Relaxed structures: I4/mmm Ba2ZrS4(001) on P21/c TaON(100)

1 cell of Ba2ZrS4(001) on 1 of TaON(100), with [100] along [010]; the film is strained by +4.3% and +1.5% in the plane and −1.3% along its normal. The learned potential PET-MAD placed the film on the substrate, for up to three pairs of terminations. DFT then relaxed up to 6 Å on each side of the interface, with the rest of the substrate held and the rest of the film rigid, and the same atoms of each slab alone.

The interface (6 Ba, 16 N, 16 O, 12 S, 16 Ta and 3 Zr atoms), relaxed in r2SCAN+rVV10:
69
Lattice="5.0313 0 0 0 5.1739 0 0 0 56" pbc="T T F"
O 1.169 0.209 7.434
O 1.349 2.797 7.433
Ta 2.158 1.401 8.575
Ta 0.357 3.987 8.579
N 3.767 0.172 9.166
N 3.779 2.757 9.169
N 1.295 0.059 9.921
N 1.22 2.645 9.921
Ta 4.754 1.399 10.535
Ta 2.793 3.986 10.533
O 3.395 2.288 11.661
O 4.152 4.875 11.66
O 0.858 1.373 12.314
O 1.659 3.96 12.313
Ta 2.291 2.242 13.418
Ta 0.225 4.829 13.418
N 3.742 0.995 14.149
N 3.805 3.582 14.149
N 1.29 0.886 14.708
N 1.226 3.473 14.708
Ta 4.807 2.226 15.44
Ta 2.74 4.813 15.44
O 4.168 0.496 16.564
O 3.379 3.083 16.564
O 0.864 2.208 17.182
O 1.652 4.795 17.182
Ta 0.225 0.478 18.306
Ta 2.291 3.065 18.306
N 3.742 1.818 19.037
N 3.805 4.405 19.037
N 1.29 1.709 19.596
N 1.226 4.296 19.596
Ta 2.74 0.463 20.327
Ta 4.807 3.049 20.327
O 4.177 1.321 21.441
O 3.369 3.905 21.438
O 1.653 0.437 22.087
O 0.884 3.02 22.07
Ta 0.251 1.306 23.193
Ta 2.26 3.889 23.207
N 3.834 0.032 23.842
N 3.766 2.66 23.848
N 1.266 2.546 24.541
N 1.245 5.133 24.557
Ta 2.82 1.314 25.079
Ta 4.719 3.908 25.286
O 3.752 2.466 26.32
O 3.586 5.098 26.309
S 1.041 3.849 27.862
Ba 3.929 1.201 28.528
Zr 1.259 3.811 30.436
S 1.316 1.228 30.511
S 3.753 3.802 30.54
Ba 3.739 1.232 32.636
S 1.22 3.818 33.01
S 3.736 1.231 35.69
Ba 1.223 3.819 36.065
S 1.222 1.233 38.242
Zr 3.738 1.232 38.239
S 3.743 3.818 38.24
Ba 1.224 3.819 40.415
S 3.736 1.231 40.79
S 1.221 3.818 43.469
Ba 3.739 1.232 43.844
S 1.233 1.229 46.029
S 3.741 3.816 46.018
Zr 1.232 3.82 46.058
Ba 3.754 1.231 48.091
S 1.206 3.812 48.562

The strained slab of I4/mmm Ba2ZrS4(001) alone (6 Ba, 12 S and 3 Zr atoms), relaxed in r2SCAN+rVV10:
21
Lattice="5.0313 0 0 0 5.1739 0 0 0 34.56" pbc="T T F"
S 1.197 3.801 6.958
Ba 3.826 1.265 7.427
S 1.275 1.24 9.489
Zr 1.277 3.835 9.464
S 3.775 3.834 9.503
Ba 3.767 1.24 11.675
S 1.248 3.826 12.05
S 3.764 1.239 14.729
Ba 1.251 3.827 15.104
S 1.25 1.241 17.281
Zr 3.766 1.24 17.279
S 3.771 3.826 17.279
Ba 1.251 3.827 19.455
S 3.764 1.24 19.829
S 1.249 3.826 22.509
Ba 3.767 1.24 22.884
S 1.261 1.237 25.068
Zr 1.26 3.829 25.097
S 3.769 3.825 25.057
Ba 3.782 1.24 27.13
S 1.234 3.82 27.602
